Pt4Au2Se3S3 (P3m1)

This crystal was modelled from Pt2AgSe3 (P-3m1; itself a constructed crystal) by replacing 50% of the Se by S in an ordered pattern, then replacing Ag by Au.

r2SCAN: meta-GGA DFT (our DFT code), gave the structure
PBEsol: plane-wave DFT (our DFT code), relaxed for itself
MACE-MPA-0: machine-learned potential, relaxed for itself
HSE03: hybrid DFT (our DFT code), relaxed for itself

Computing times, on virtual CPUs of a shared AMD EPYC server
Method | k-points | One run
r2SCAN (our DFT code) | 5×5×6 | 98 s on 1 CPU
r2SCAN (VASP) | 5×5×6 | not given
PBEsol (our DFT code) | 5×5×6 | 50 s on 1 CPU
LAK (VASP) | 5×5×6 | not given
TASK (VASP) | 5×5×6 | not given
HSE06 (VASP) | 3×3×3 | not given
HSE03 (our DFT code) | 5×5×6 | 93 s on 8 CPUs
MACE-MPA-0 | n/a | under 1 s on 1 CPU
One run is the wall time to compute the 12-atom cell from scratch, at fixed geometry with those k-points, plus any analysis of its bands, orbitals and charges, which differs between methods.

The formation energy's elemental references include the S8 molecule. HSE03 tends to make a metal's bands too wide and its moments too large, so a GGA is often nearer to measurement. HSE03 is the screened hybrid HSE with about the range that was first printed for it, which is shorter than HSE06's. The density of states is a broadened average over interpolated bands, and can be 20% or more from the value at the Fermi level itself.

The crystal is trigonal (P3m1). Its primitive cell in POSCAR format:
Pt4Au2Se3S3
1.0
7.2525 0 0
-3.6262 6.2808 0
0 0 5.0562
S Se Au Pt
3 3 2 4
Direct
0.352 0.176 0.7584
0.824 0.176 0.7584
0.824 0.648 0.7584
0.6551 0.8276 0.2479
0.1724 0.8276 0.2479
0.1724 0.3449 0.2479
0.6667 0.3333 0.3623
0.3333 0.6667 0.6496
0 0 0.9844
0.5033 0.4967 0.9949
0.5033 0.0065 0.9949
0.9935 0.4967 0.9949

Property | r2SCAN | PBEsol | MACE-MPA-0 | HSE03
Formation energy (eV/atom) | −0.333 | −0.287 | −0.249 | n/a
Volume per atom (Å³) | 19.19 | 18.44 | 19.62 | 19.35
Bulk modulus (GPa) | n/a | n/a | 73 | n/a
Density of states within 0.4 eV of E_F (states/eV per atom) | 0.28 | 0.32 | n/a | 0.19

It has no band gap in r2SCAN. It has none in HSE03 either.

At 0 K, MACE-MPA-0 finds no imaginary vibration in a supercell of 24 atoms.